Relaxed structures from a DFT study of these cases:
- an O vacancy with 2 N in place of 2 O beside it near the interface of amorphous Al2O3 on amorphous InGaZnO4
- an O vacancy near the interface of amorphous Al2O3 on amorphous InGaZnO4

They can include metastable forms and reference structures, such as a clean host or a free molecule. Learned potentials proposed many of the starting structures, and made any amorphous part.

A periodic cell (Al52Ga20In20N2O155Zn20, charge +4), relaxed in r2SCAN:
269
Lattice="11 0 0 0 11 0 0 0 25.6374" pbc="T T T"
O 7.595 9.504 0.204
O 0.309 9.939 0.229
Ga 8.325 3.727 0.302
In 2.604 3.941 0.515
O 5.696 7.21 0.635
Zn 6.985 0.283 0.652
Zn 3.601 0.535 0.672
Ga 5.721 5.319 1.043
O 9.023 5.311 1.02
In 9.435 9.102 0.994
In 10.983 6.158 1.144
In 3.595 7.509 1.098
O 5.916 3.237 1.184
O 1.425 7.736 1.151
O 3.875 5.367 1.394
Zn 10.964 2.929 1.646
O 0.435 1.003 1.745
O 3.156 2.182 1.69
O 9.065 2.665 1.667
O 3.286 9.907 1.707
Zn 1.421 9.642 1.859
O 0.937 4.495 2.174
O 5.81 0.281 2.32
O 8.774 10.621 2.406
Ga 5.697 2.11 2.55
O 9.581 7.557 2.485
O 6.392 5.638 2.829
Zn 8.411 5.816 2.814
Ga 10.328 0.366 3.033
O 4.247 7.751 3.122
Ga 2.813 2.048 3.471
Zn 8.744 2.887 3.548
O 0.297 9.751 3.481
In 4.129 9.933 3.597
O 0.937 6.738 3.731
Zn 4.88 4.77 3.831
O 7.047 2.018 3.889
O 4.564 2.733 3.896
Ga 1.26 4.899 3.975
Ga 10.604 7.995 3.959
In 7.323 10.859 3.961
O 9.255 4.606 4.195
Zn 2.764 7.155 4.217
O 1.577 3.039 4.335
In 5.98 7.395 4.281
O 2.833 0.485 4.478
O 10.021 1.477 4.471
O 3.132 5.24 4.566
O 5.883 9.509 4.582
O 7.872 7.071 5
O 2.792 8.875 5.104
Zn 1.37 10.173 5.074
Ga 5.821 2.585 5.449
O 6.121 4.415 5.406
O 8.482 10.111 5.544
Zn 0.135 2.896 5.631
O 10.539 8.189 5.767
O 0.778 4.912 5.915
In 8.187 5.159 5.855
O 5.012 6.914 6.125
In 9.571 0.572 6.431
O 6.948 1.441 6.377
In 2.744 4.128 6.383
O 4.226 2.451 6.54
Zn 2.867 0.993 6.604
In 8.572 8.284 6.638
Zn 0.194 6.561 6.696
O 0.554 10.746 6.73
In 3.757 8.334 6.864
O 9.777 2.619 7.027
O 1.54 2.485 7.129
O 4.188 10.486 7.163
Zn 5.553 5.452 7.315
O 9.32 6.346 7.389
O 1.622 7.708 7.601
O 7.33 4.536 7.673
In 6.337 10.923 7.703
O 7.018 8.93 7.914
Ga 0.666 9.299 7.876
In 7.904 2.601 8.124
O 3.933 4.553 8.087
O 8.412 0.49 8.313
Ga 4.277 2.722 8.483
In 0.151 2.976 8.708
O 10.017 9.032 8.734
O 5.994 1.988 8.794
O 4.035 8.382 8.947
Zn 8.425 5.492 8.982
Ga 3.717 10.324 9.005
O 3.237 1.227 9.066
O 1.838 9.881 9.25
O 5.879 6.136 9.268
O 9.198 3.645 9.576
Zn 2.199 7.603 9.55
In 6.12 8.178 9.618
O 5.445 10.418 9.83
Zn 1.546 0.618 10.023
O 10.742 1.299 9.993
O 1.514 3.897 9.985
In 9.319 10.793 10.018
Ga 9.902 7.827 10.216
Ga 4.643 5.25 10.282
O 8.315 6.875 10.336
O 4.406 3.387 10.43
O 0.469 6.938 10.404
Zn 5.736 1.706 10.611
O 3.199 6.384 10.718
O 7.907 1.066 11.194
Ga 2.703 3.051 11.18
O 9.667 9.283 11.411
In 9.312 2.706 11.508
In 1.035 5.333 11.602
O 2.177 1.369 11.687
O 3.156 9.193 11.745
Zn 4.663 10.333 11.772
Ga 4.173 7.491 11.903
O 5.795 8.494 11.896
O 5.418 5.793 12.047
Zn 7.483 6.029 11.977
O 5.36 1.022 12.301
O 10.935 3.593 12.286
O 7.921 4.111 12.481
O 2.645 4.253 12.558
Ga 7.064 0.439 12.679
O 10.03 1.078 12.983
Ga 0.933 1.216 13.016
O 8.288 7.552 13.225
Ga 9.766 8.773 13.194
Ga 2.205 9.069 13.324
Zn 4.005 5.226 13.386
O 0.554 8.161 13.437
O 3.34 7.218 13.492
O 0.359 5.569 13.662
Ga 6.715 8.423 13.658
O 1.515 10.722 13.924
N 6.84 10.252 14.012
Al 0.097 3.887 14.079
Al 7.941 4.023 14.195
O 1.017 2.407 14.378
O 6.822 2.39 14.584
Al 0.623 6.902 14.699
O 9.662 9.771 14.712
O 9.456 3.48 14.876
O 7.484 5.502 15.006
O 3.185 9.205 14.996
In 9.802 0.819 15.05
O 5.807 7.635 15.188
N 5.968 1.836 15.344
O 4.236 5.665 15.316
Al 3.721 7.514 15.3
Al 2.103 10.442 15.649
O 2.053 6.741 15.671
Al 6.557 10.918 15.669
O 3.15 3.439 15.796
O 10.287 7.182 15.783
Al 5.901 5.82 15.864
O 0.71 4.237 16.025
Al 1.532 2.511 16.107
Al 2.475 5.057 16.097
Al 8.653 6.517 16.134
O 8.124 0.336 16.33
O 2.438 1.02 16.274
Al 9.977 8.921 16.286
O 8.27 8.282 16.367
O 0.619 9.717 16.384
Al 4.661 2.936 16.483
O 10.729 1.845 16.628
Al 9.915 3.527 16.742
O 5.658 9.819 16.708
O 5.858 4.201 16.753
Al 6.622 8.284 16.921
O 9 5.089 17.138
O 8.156 2.789 17.312
O 6.823 6.45 17.314
O 4.071 7.682 17.253
O 2.883 10.169 17.637
Al 7.386 4.313 17.656
O 2.613 5.233 17.846
Al 4.353 9.336 17.842
Al 8.038 1.157 17.902
O 4.47 1.94 17.869
Al 2.772 1.063 18.139
O 1.701 2.615 18.059
Al 1.156 9.616 18.084
Al 2.856 6.897 18.349
O 10.263 9.105 18.43
O 10.435 3.517 18.528
O 1.481 7.964 18.534
O 6.586 0.512 18.645
Al 0.026 1.792 18.678
Al 1.269 4.317 18.692
O 6.801 8.526 18.694
O 1.028 0.226 18.823
O 9.466 0.82 18.838
O 0.212 5.753 18.853
Al 9.558 5.063 19.238
Al 7.301 6.821 19.162
Al 10.81 7.439 19.234
O 7.566 4.793 19.33
O 9.048 6.863 19.262
Al 5.243 1.526 19.473
O 4.642 9.364 19.63
Al 9.576 10.262 19.654
O 3.492 0.913 19.836
Al 6.468 9.968 19.832
O 3.55 6.753 19.956
O 6.032 6.415 20.336
O 6.09 2.833 20.431
O 1.962 4.273 20.373
O 0.572 1.928 20.45
O 8.095 10.144 20.511
Al 1.061 0.207 20.735
Al 6.222 4.651 20.809
Al 4.924 7.78 20.773
O 2.172 9.791 20.826
O 5.679 0.376 20.884
Al 3.857 10.507 20.945
O 9.857 4.741 20.95
O 0.208 7.492 20.965
Al 3.034 5.505 21.093
O 10.562 10.32 21.061
Al 1.375 3.024 21.508
O 6.281 8.803 21.458
O 4.459 4.59 21.642
Al 6.677 1.696 21.832
Al 0.136 5.807 21.839
Al 1.749 8.21 21.776
O 3.681 8.268 22.015
O 8.34 2.368 22.238
O 1.899 6.318 22.171
Al 7.67 9.638 22.16
O 7.264 4.884 22.301
Al 8.947 4.221 22.401
O 1.066 0.482 22.536
O 2.764 2.472 22.509
O 0.507 4.008 22.651
O 3.941 10.968 22.745
Al 4.203 3.397 22.936
Al 10.681 10.251 22.877
O 7.067 0.131 23.019
O 9.137 9.093 23.001
O 5.675 2.432 23.128
O 9.848 5.962 23.09
Al 2.537 0.87 23.315
O 0.846 8.875 23.27
O 5.082 6.463 23.58
Al 6.633 5.777 23.707
Al 4.195 7.93 23.651
Al 5.416 10.858 23.741
Al 9.325 7.473 23.771
Al 8.768 1.737 23.859
O 10.066 0.555 24.179
O 9.375 3.554 24.204
O 7.629 7.181 24.209
O 5.408 9.152 24.236
Al 0.155 3.966 24.347
O 4.105 3.498 24.706
O 2.888 8.08 24.797
O 2.199 0.558 24.973
Al 5.765 2.676 25.021
Al 1.1 8.416 25.012
O 6.716 4.615 25.088
O 5.245 0.839 25.228
O 7.562 1.976 25.172
O 1.066 5.182 25.215
O 10.33 7.678 25.221
Al 6.585 8.24 25.195
O 0.639 2.613 25.375
Al 0.494 0.774 25.503

A periodic cell (Al52Ga20In20N2O155Zn20, charge +3, net moment 1 μB), relaxed in r2SCAN:
269
Lattice="11 0 0 0 11 0 0 0 25.6374" pbc="T T T"
O 0.254 9.916 0.187
Ga 8.254 3.686 0.331
O 7.527 9.479 0.257
O 5.516 7.149 0.385
In 2.548 3.927 0.452
Zn 6.938 0.281 0.666
Zn 3.599 0.531 0.667
Ga 5.662 5.314 0.991
O 8.862 5.302 1.034
In 9.387 9.092 1.046
O 5.976 3.29 1.119
In 3.49 7.468 1.116
O 1.336 7.719 1.148
In 10.881 6.118 1.167
O 3.813 5.342 1.317
O 3.187 2.204 1.638
O 9.127 2.623 1.595
Zn 0.02 2.888 1.648
O 0.463 0.959 1.713
O 3.298 9.864 1.652
Zn 1.423 9.671 1.796
O 0.911 4.499 2.156
O 5.795 0.328 2.331
O 8.761 10.646 2.386
Ga 5.746 2.168 2.503
O 9.609 7.518 2.507
O 6.357 5.661 2.773
Zn 8.38 5.813 2.904
Ga 10.339 0.335 3.014
O 4.304 7.72 3.07
Ga 2.879 2.061 3.426
O 0.336 9.729 3.437
Zn 8.867 2.914 3.485
In 4.225 9.909 3.514
O 7.134 2.163 3.747
O 1.046 6.715 3.723
O 4.616 2.756 3.864
Zn 4.992 4.765 3.906
Ga 10.698 7.96 3.941
Ga 1.32 4.872 3.966
In 7.358 10.949 4.051
O 1.572 2.999 4.232
O 9.357 4.605 4.196
Zn 2.872 7.12 4.251
In 6.034 7.387 4.305
O 2.933 0.47 4.386
O 10.068 1.478 4.423
O 3.208 5.192 4.55
O 5.972 9.466 4.498
O 7.929 6.951 4.973
Zn 1.478 10.129 4.989
O 2.926 8.872 5.071
Ga 5.919 2.522 5.393
O 8.725 9.995 5.361
O 6.255 4.356 5.458
Zn 0.241 2.859 5.647
O 10.681 8.121 5.743
O 6.844 1.016 5.916
O 0.895 4.859 5.919
In 8.322 5.06 5.92
O 5.051 6.875 6.122
In 9.715 0.484 6.352
Zn 3.03 0.956 6.443
In 2.878 4.102 6.397
O 4.379 2.405 6.522
In 8.7 8.238 6.565
O 0.695 10.706 6.635
Zn 0.348 6.527 6.707
In 3.816 8.326 6.883
O 1.734 2.379 7.015
O 9.94 2.487 7.068
O 4.237 10.515 7.186
Zn 5.712 5.426 7.335
O 9.444 6.322 7.339
O 1.769 7.701 7.579
In 6.461 10.853 7.56
O 7.065 8.85 7.749
O 7.526 4.408 7.774
Ga 0.804 9.298 7.82
O 4.102 4.516 8.006
O 8.536 0.37 8.121
In 8.229 2.538 8.452
Ga 4.593 2.72 8.459
O 6.223 1.799 8.585
In 0.481 2.714 8.705
O 10.166 9.021 8.659
Zn 8.681 5.505 8.988
O 4.155 8.434 8.954
Ga 3.868 10.443 9.029
O 6.024 6.158 9.232
O 2.015 9.881 9.15
O 3.524 1.338 9.377
O 9.685 3.774 9.514
In 6.207 8.183 9.52
Zn 2.417 7.768 9.663
O 5.654 10.329 9.849
O 0.153 1.009 9.883
O 1.855 3.747 9.851
In 9.437 10.884 9.948
Ga 10.136 7.874 10.172
O 4.837 3.409 10.303
O 8.529 6.956 10.293
Ga 4.952 5.241 10.427
O 0.731 7.009 10.375
Zn 6.273 1.33 10.511
Zn 1.687 0.063 10.623
O 8.231 1.568 10.55
O 3.421 6.392 10.82
Ga 3.114 2.754 10.872
In 1.558 5.28 11.303
O 9.853 9.366 11.326
In 9.416 3.071 11.509
O 2.797 9.727 11.686
O 2.209 1.445 11.842
Zn 4.654 10.282 11.822
O 5.718 5.89 12.04
Zn 7.667 6.321 12.027
O 5.388 1.005 12.135
O 10.962 4.32 12.213
O 3.038 4.036 12.294
Ga 4.383 7.109 12.341
O 5.54 8.63 12.329
O 8.099 4.447 12.391
O 10.139 1.542 12.853
Ga 0.95 1.362 13.15
Ga 9.724 8.895 13.118
O 8.12 7.883 13.238
Ga 2.141 9.198 13.345
O 0.453 8.211 13.445
O 3.127 7.53 13.529
Ga 6.058 1.299 13.795
Al 0.165 4.187 13.934
Ga 6.59 8.734 13.928
Zn 3.307 3.271 13.969
O 1.25 10.799 14.012
O 7.591 2.318 14.141
Al 7.99 4.082 14.086
O 1.185 2.773 14.319
O 1.147 5.529 14.37
O 9.339 10.069 14.453
N 6.495 10.58 14.609
In 9.33 1.168 14.783
N 4.758 2.185 14.819
O 9.619 4.039 14.787
Al 0.588 7.127 14.856
O 7.303 5.516 14.959
O 3.046 9.415 15.083
O 5.593 7.72 15.247
O 3.95 5.859 15.397
Al 3.557 7.676 15.383
O 10.011 7.438 15.571
Al 1.819 10.517 15.74
Al 5.649 5.778 15.761
O 2.871 3.624 15.943
Al 2.249 5.334 16.044
Al 8.48 6.624 16.002
O 1.89 7.179 16.018
Al 9.531 9.29 16.085
Al 1.286 2.623 16.225
O 2.185 1.114 16.328
O 10.501 2.008 16.33
O 7.93 8.361 16.317
O 0.273 9.809 16.438
Al 4.399 2.946 16.508
Al 6.598 10.937 16.491
O 8.396 0.072 16.575
O 5.684 4.146 16.642
O 0.59 4.345 16.604
Al 9.841 3.74 16.679
O 8.134 2.949 16.976
Al 6.243 8.162 17.006
O 5.435 9.798 16.999
O 8.886 5.282 17.111
O 6.588 6.364 17.301
O 4.02 7.756 17.403
Al 7.254 4.425 17.463
O 2.586 10.202 17.685
Al 8.196 1.419 17.786
O 2.534 5.348 17.878
O 6.481 1.014 17.954
O 4.133 2.031 17.953
Al 4.062 9.397 17.999
Al 0.855 9.617 18.143
Al 2.54 1.075 18.228
O 1.441 2.58 18.203
Al 2.762 6.967 18.438
Al 1.121 4.408 18.496
O 10.13 3.502 18.567
O 1.335 7.992 18.665
O 6.652 8.409 18.748
O 10.122 9.132 18.666
O 0.774 0.257 18.941
Al 10.862 1.905 18.941
O 0.037 5.765 18.936
O 9.279 0.971 19.048
Al 7.151 6.732 19.14
O 7.428 4.72 19.224
Al 5.147 1.511 19.344
Al 9.383 5.037 19.275
Al 10.615 7.458 19.295
O 8.878 6.824 19.378
O 4.485 9.353 19.718
Al 9.414 10.332 19.742
O 3.408 0.77 19.886
Al 6.28 9.638 20.005
O 3.466 6.767 20.088
O 1.8 4.273 20.303
O 5.959 2.809 20.378
O 5.949 6.325 20.369
O 5.943 0.379 20.52
O 7.966 9.875 20.494
O 0.39 1.931 20.652
Al 6.125 4.573 20.73
Al 0.847 0.196 20.83
O 1.849 9.712 20.797
O 9.716 4.699 20.993
Al 2.885 5.436 21.049
O 0.007 7.449 21.043
Al 3.543 10.263 20.967
Al 4.855 7.478 21.202
O 10.294 10.453 21.223
Al 1.302 3.08 21.506
O 4.321 4.526 21.613
O 6.141 8.733 21.601
Al 6.651 1.645 21.691
Al 1.569 8.172 21.795
Al 10.994 5.757 21.861
O 3.485 8.477 22.046
O 1.778 6.318 22.135
O 8.258 2.364 22.22
Al 7.612 9.574 22.192
O 7.119 4.842 22.259
Al 8.795 4.206 22.424
O 2.651 2.435 22.484
O 3.924 0.007 22.642
O 1.023 0.352 22.623
O 0.482 4.067 22.669
O 7.005 0.108 22.934
Al 4.133 3.292 22.854
O 5.591 2.299 23.041
O 5.008 6.713 23.028
Al 10.565 10.22 22.979
O 9.708 5.926 23.126
O 9.036 9.069 23.102
Al 2.497 0.844 23.3
O 0.698 8.793 23.301
Al 6.453 5.836 23.575
Al 4.077 8.099 23.659
Al 5.373 10.961 23.689
Al 8.714 1.746 23.835
Al 9.208 7.433 23.818
O 7.469 7.202 24.143
O 9.99 0.563 24.212
O 9.313 3.535 24.192
Al 0.082 3.966 24.345
O 5.314 9.251 24.266
O 4.048 3.478 24.619
O 2.79 8.03 24.797
Al 5.727 2.718 24.949
O 6.518 4.653 24.93
O 2.197 0.536 24.969
Al 0.995 8.355 25.03
O 7.502 1.996 25.135
O 5.22 0.878 25.216
O 0.968 5.195 25.213
Al 6.502 8.291 25.174
O 0.642 2.605 25.331
O 10.205 7.638 25.271
Al 0.475 0.76 25.478

A periodic cell (Al52Ga20In20N2O155Zn20, charge +1, net moment 1 μB), relaxed in r2SCAN:
269
Lattice="11 0 0 0 11 0 0 0 25.6374" pbc="T T T"
O 7.524 9.47 0.242
O 0.26 9.907 0.184
Ga 8.252 3.683 0.312
In 2.542 3.913 0.431
O 5.528 7.142 0.395
Zn 6.922 0.266 0.658
Zn 3.602 0.523 0.67
Ga 5.659 5.301 0.983
O 8.851 5.298 1.024
In 9.386 9.091 1.028
O 5.962 3.276 1.109
In 3.496 7.461 1.116
O 1.336 7.709 1.139
In 10.871 6.112 1.155
O 3.806 5.332 1.29
O 3.159 2.197 1.63
O 9.115 2.627 1.592
Zn 0.011 2.881 1.64
O 0.444 0.954 1.703
O 3.298 9.857 1.657
Zn 1.423 9.656 1.795
O 0.893 4.497 2.149
O 5.788 0.327 2.315
O 8.761 10.627 2.391
Ga 5.76 2.162 2.505
O 9.592 7.508 2.486
O 6.344 5.644 2.768
Zn 8.357 5.805 2.897
Ga 10.337 0.325 3.018
O 4.286 7.7 3.077
Ga 2.868 2.054 3.423
O 0.334 9.719 3.43
Zn 8.863 2.912 3.488
In 4.207 9.9 3.534
O 1.039 6.718 3.706
O 7.138 2.147 3.751
O 4.609 2.744 3.85
Zn 4.991 4.751 3.916
Ga 10.675 7.948 3.92
Ga 1.315 4.873 3.954
In 7.353 10.944 4.063
O 1.557 2.997 4.218
O 9.327 4.612 4.197
Zn 2.855 7.123 4.277
In 5.995 7.373 4.343
O 2.908 0.463 4.379
O 10.059 1.47 4.422
O 3.201 5.191 4.539
O 5.977 9.448 4.457
O 7.891 6.952 4.997
Zn 1.464 10.092 5.009
O 2.94 8.871 5.082
Ga 5.881 2.512 5.409
O 8.698 10.015 5.402
O 6.25 4.336 5.45
Zn 0.218 2.871 5.639
O 10.618 8.113 5.705
O 6.756 0.978 5.905
O 0.878 4.868 5.894
In 8.296 5.062 5.934
O 5.018 6.889 6.172
In 9.714 0.495 6.382
In 2.856 4.116 6.399
Zn 2.992 0.959 6.459
O 4.328 2.42 6.511
In 8.675 8.245 6.597
O 0.679 10.697 6.637
Zn 0.331 6.546 6.689
O 1.688 2.396 7.008
O 9.887 2.524 7.042
In 3.737 8.3 6.966
O 4.2 10.516 7.177
O 9.437 6.321 7.338
Zn 5.702 5.486 7.422
O 1.72 7.724 7.493
In 6.442 10.855 7.598
O 7.49 4.459 7.799
O 7.053 8.845 7.809
Ga 0.804 9.294 7.852
O 4.084 4.541 7.989
O 8.511 0.396 8.131
In 8.206 2.573 8.47
Ga 4.574 2.762 8.459
O 6.206 1.848 8.558
In 0.456 2.767 8.709
O 10.155 9.032 8.667
Zn 8.672 5.543 9.011
O 4.12 8.493 9.022
Ga 3.852 10.508 9.021
O 1.998 9.952 9.134
O 3.505 1.389 9.347
O 6.012 6.198 9.317
O 9.669 3.808 9.507
In 6.156 8.235 9.611
O 1.858 3.771 9.848
O 5.656 10.408 9.808
O 0.062 1.078 9.86
In 9.386 10.916 9.981
Zn 2.486 8.075 10.118
Ga 10.166 7.906 10.202
O 4.84 3.43 10.303
O 8.577 6.971 10.323
O 0.785 7.096 10.443
Zn 6.222 1.405 10.523
Ga 4.97 5.251 10.532
Zn 1.611 0.125 10.592
O 8.184 1.615 10.553
Ga 3.102 2.766 10.898
O 3.472 6.439 10.902
In 1.6 5.316 11.31
O 9.883 9.407 11.345
In 9.436 3.078 11.512
O 2.785 9.599 11.635
O 2.204 1.431 11.837
Zn 4.621 10.296 11.838
O 5.296 1.038 12.114
O 5.765 5.864 12.135
Zn 7.703 6.371 12.069
O 10.998 4.319 12.195
O 5.587 8.638 12.233
O 3.068 4.07 12.278
O 8.147 4.493 12.366
Ga 4.456 7.108 12.422
O 10.128 1.524 12.836
Ga 0.939 1.344 13.149
Ga 9.758 8.892 13.142
O 8.126 7.94 13.241
O 0.488 8.176 13.435
Ga 2.169 9.168 13.356
O 3.176 7.529 13.573
Ga 6.031 1.252 13.794
Zn 3.322 3.269 13.94
Al 0.183 4.183 13.922
Ga 6.604 8.88 13.924
O 1.306 10.782 13.987
O 7.567 2.371 14.085
Al 8.002 4.105 14.056
O 1.197 2.763 14.297
O 1.183 5.513 14.361
O 9.502 10.053 14.492
N 6.566 10.646 14.56
In 9.194 1.113 14.737
N 4.771 2.23 14.785
O 9.63 4.073 14.765
Al 0.617 7.106 14.86
O 7.328 5.526 14.953
O 3.046 9.397 15.115
O 5.623 7.731 15.243
O 3.977 5.848 15.414
Al 3.584 7.669 15.417
O 10.044 7.407 15.566
Al 1.817 10.505 15.731
Al 5.679 5.789 15.757
O 2.868 3.606 15.938
Al 2.273 5.313 16.036
Al 8.517 6.607 15.996
O 1.907 7.151 16.034
Al 9.558 9.303 16.125
Al 1.276 2.602 16.198
O 2.177 1.094 16.33
O 10.48 1.985 16.258
O 7.983 8.335 16.339
Al 6.599 10.918 16.384
Al 4.413 2.949 16.48
O 0.315 9.782 16.466
Al 9.842 3.705 16.646
O 5.699 4.146 16.639
O 0.589 4.317 16.589
O 8.426 10.998 16.621
O 8.142 2.916 16.966
Al 6.299 8.165 16.996
O 5.481 9.782 17.033
O 8.891 5.252 17.109
O 6.599 6.359 17.302
O 4.015 7.746 17.405
Al 7.266 4.395 17.454
O 2.616 10.205 17.726
Al 8.198 1.374 17.768
O 6.475 1.012 17.901
O 4.136 2.041 17.937
O 2.541 5.323 17.874
Al 4.092 9.382 17.997
Al 2.558 1.072 18.214
O 1.435 2.558 18.199
Al 0.884 9.602 18.162
Al 2.753 6.949 18.421
Al 1.111 4.397 18.474
O 10.136 3.482 18.554
O 1.349 7.982 18.691
O 10.137 9.116 18.669
O 6.667 8.386 18.756
Al 10.863 1.894 18.944
O 0.047 5.756 18.92
O 0.766 0.241 18.957
O 9.274 0.967 19.058
Al 7.162 6.71 19.126
O 7.424 4.699 19.216
Al 9.403 5.034 19.242
Al 5.18 1.497 19.294
Al 10.624 7.438 19.315
O 8.88 6.805 19.367
O 4.5 9.316 19.734
Al 9.429 10.32 19.733
O 3.438 0.756 19.873
Al 6.301 9.622 19.991
O 3.473 6.75 20.073
O 1.815 4.256 20.297
O 5.965 2.796 20.365
O 5.961 6.318 20.368
O 5.974 0.369 20.489
O 7.984 9.854 20.49
O 0.39 1.922 20.658
Al 6.135 4.563 20.708
Al 0.841 0.19 20.835
O 1.847 9.711 20.808
O 9.724 4.691 20.973
Al 2.886 5.43 21.045
Al 3.543 10.251 20.951
O 10.983 7.46 21.062
Al 4.85 7.49 21.155
O 10.286 10.459 21.232
Al 1.308 3.077 21.495
O 4.331 4.515 21.603
O 6.149 8.728 21.603
Al 6.657 1.637 21.666
Al 0.002 5.769 21.828
Al 1.55 8.139 21.774
O 3.485 8.462 22.034
O 1.793 6.297 22.143
O 8.265 2.352 22.21
O 7.129 4.824 22.249
Al 7.623 9.563 22.182
Al 8.812 4.2 22.401
O 2.654 2.422 22.478
O 1.019 0.346 22.634
O 3.927 10.995 22.633
O 0.474 4.048 22.658
Al 4.139 3.279 22.834
O 7.013 0.097 22.927
O 5.597 2.285 23.029
O 5.016 6.698 23.03
Al 10.569 10.204 22.976
O 9.72 5.899 23.125
O 9.038 9.059 23.11
Al 2.501 0.833 23.294
O 0.708 8.786 23.304
Al 6.459 5.821 23.556
Al 4.077 8.079 23.64
Al 5.378 10.943 23.672
Al 8.708 1.731 23.825
Al 9.22 7.415 23.8
O 7.479 7.182 24.137
O 9.985 0.551 24.217
O 9.308 3.52 24.19
Al 0.075 3.965 24.329
O 5.314 9.235 24.257
O 4.049 3.462 24.603
O 2.803 8.026 24.799
Al 5.725 2.702 24.935
O 6.52 4.64 24.922
O 2.202 0.533 24.968
Al 1.004 8.345 25.021
O 7.497 1.983 25.128
O 5.215 0.862 25.2
O 0.962 5.186 25.207
Al 6.505 8.274 25.158
O 0.638 2.602 25.322
O 10.206 7.63 25.262
Al 0.474 0.753 25.469
